Relaxed structures: P42/mnm SnO2(100) on Pm-3m CsPbCl3(110)

3 cells of SnO2(100) on 1 of CsPbCl3(110), with [01-1] along [001]; the film is strained by +1.3% and −3.4% in the plane and +1.5% along its normal. The learned potential PET-MAD placed the film on the substrate, for up to three pairs of terminations. DFT then relaxed up to 6 Å on each side of the interface, with the rest of the substrate held and the rest of the film rigid, and the same atoms of each slab alone.

The interface (15 Cl, 5 Cs, 48 O, 5 Pb and 24 Sn atoms), relaxed in r2SCAN+rVV10:
97
Lattice="5.6251 0 0 0 7.9551 0 0 0 51.84" pbc="T T F"
Cl 2.805 6.743 6.721
Pb 2.804 4.307 7.815
Cl 5.623 4.157 8.247
Cs 5.62 0.031 8.322
Cl 2.805 1.853 9.734
Cl 2.815 5.548 10.198
Cl 0 0 11.876
Pb 2.813 0 11.876
Cs 0 3.978 11.876
Cl 2.813 1.989 13.865
Cl 2.813 5.966 13.865
Cs 0 0 15.854
Cl 0 3.978 15.854
Pb 2.813 3.978 15.854
Cl 2.813 1.989 17.843
Cl 2.813 5.966 17.843
Cl 0 0 19.832
Pb 2.813 0 19.832
Cs 0 3.978 19.832
Cl 2.816 5.676 21.57
Cl 2.833 1.802 22.047
Cs 5.617 7.908 23.376
Cl 5.56 4.148 23.488
Pb 2.825 4.04 23.869
Cl 2.771 6.717 25.043
O 1.799 1.439 26.223
O 3.736 3.89 26.158
O 5.519 6.646 26.212
Sn 1.507 7.534 27.064
Sn 5.178 4.933 27.171
Sn 3.314 2.237 27.253
O 3.279 0.305 28.015
O 5.134 2.976 28.028
O 1.38 5.583 28.006
O 0.435 0.328 28.68
O 4.125 5.634 28.721
O 2.287 3.002 28.775
Sn 0.566 2.197 29.586
Sn 2.405 4.889 29.619
Sn 4.342 7.512 29.571
O 4.499 1.414 30.489
O 0.731 4.063 30.505
O 2.638 6.739 30.503
O 1.685 1.418 31.095
O 3.552 4.077 31.099
O 5.453 6.714 31.073
Sn 3.368 2.219 31.998
Sn 5.243 4.87 31.998
Sn 1.492 7.522 31.998
O 3.142 0.395 32.95
O 5.017 3.046 32.95
O 1.267 5.698 32.95
O 0.328 0.396 33.455
O 2.203 3.048 33.455
O 4.078 5.7 33.455
Sn 0.555 2.218 34.408
Sn 2.43 4.87 34.408
Sn 4.306 7.521 34.408
O 4.529 1.393 35.358
O 0.779 4.045 35.358
O 2.654 6.696 35.358
O 1.716 1.393 35.87
O 3.591 4.044 35.87
O 5.466 6.696 35.87
Sn 3.368 2.219 36.819
Sn 5.243 4.87 36.819
Sn 1.492 7.522 36.819
O 3.142 0.395 37.772
O 5.017 3.046 37.772
O 1.267 5.698 37.772
O 0.328 0.396 38.277
O 2.203 3.048 38.277
O 4.078 5.7 38.277
Sn 0.555 2.218 39.23
Sn 2.43 4.87 39.23
Sn 4.306 7.521 39.23
O 4.506 1.415 40.142
O 0.756 4.067 40.142
O 2.631 6.719 40.142
O 1.69 1.418 40.728
O 3.565 4.07 40.728
O 5.44 6.722 40.728
Sn 3.376 2.214 41.637
Sn 5.251 4.866 41.637
Sn 1.501 7.518 41.637
O 3.219 0.338 42.512
O 5.093 2.99 42.512
O 1.343 5.641 42.512
O 0.461 0.3 43.216
O 2.336 2.952 43.216
O 4.211 5.604 43.216
Sn 0.51 2.255 44.079
Sn 2.385 4.907 44.079
Sn 4.26 7.558 44.079
O 4.705 1.279 45.099
O 0.955 3.93 45.099
O 2.83 6.582 45.099

The strained slab of P42/mnm SnO2(100) alone (48 O and 24 Sn atoms), relaxed in r2SCAN+rVV10:
72
Lattice="5.6251 0 0 0 7.9551 0 0 0 32" pbc="T T F"
O 1.871 1.28 6.526
O 3.746 3.932 6.525
O 5.62 6.584 6.526
Sn 3.311 2.251 7.54
Sn 5.186 4.902 7.54
Sn 1.436 7.554 7.54
O 3.267 0.292 8.4
O 5.142 2.945 8.401
O 1.392 5.596 8.4
O 0.4 0.33 9.103
O 2.275 2.982 9.104
O 4.15 5.634 9.104
Sn 0.554 2.21 9.98
Sn 2.429 4.862 9.98
Sn 4.304 7.513 9.98
O 4.494 1.413 10.889
O 0.744 4.065 10.889
O 2.619 6.717 10.889
O 1.685 1.41 11.47
O 3.56 4.062 11.47
O 5.435 6.714 11.47
Sn 3.36 2.213 12.384
Sn 5.235 4.865 12.384
Sn 1.485 7.517 12.384
O 3.135 0.39 13.337
O 5.01 3.041 13.337
O 1.26 5.693 13.337
O 0.321 0.391 13.842
O 2.196 3.043 13.842
O 4.071 5.694 13.842
Sn 0.548 2.213 14.795
Sn 2.423 4.864 14.795
Sn 4.298 7.516 14.795
O 4.522 1.388 15.745
O 0.772 4.039 15.745
O 2.647 6.691 15.745
O 1.709 1.387 16.257
O 3.584 4.039 16.257
O 5.459 6.691 16.257
Sn 3.36 2.213 17.206
Sn 5.235 4.865 17.206
Sn 1.485 7.517 17.206
O 3.135 0.39 18.159
O 5.01 3.041 18.159
O 1.26 5.693 18.159
O 0.321 0.391 18.664
O 2.196 3.043 18.664
O 4.071 5.694 18.664
Sn 0.548 2.213 19.617
Sn 2.423 4.864 19.617
Sn 4.298 7.516 19.617
O 4.498 1.41 20.529
O 0.748 4.062 20.529
O 2.623 6.713 20.529
O 1.683 1.413 21.115
O 3.558 4.065 21.115
O 5.433 6.717 21.115
Sn 3.368 2.209 22.024
Sn 5.243 4.861 22.024
Sn 1.493 7.513 22.024
O 3.211 0.333 22.899
O 5.086 2.984 22.899
O 1.336 5.636 22.899
O 0.454 0.295 23.603
O 2.329 2.947 23.603
O 4.204 5.599 23.603
Sn 0.503 2.25 24.465
Sn 2.378 4.902 24.465
Sn 4.253 7.553 24.465
O 4.697 1.273 25.485
O 0.947 3.925 25.485
O 2.822 6.577 25.485
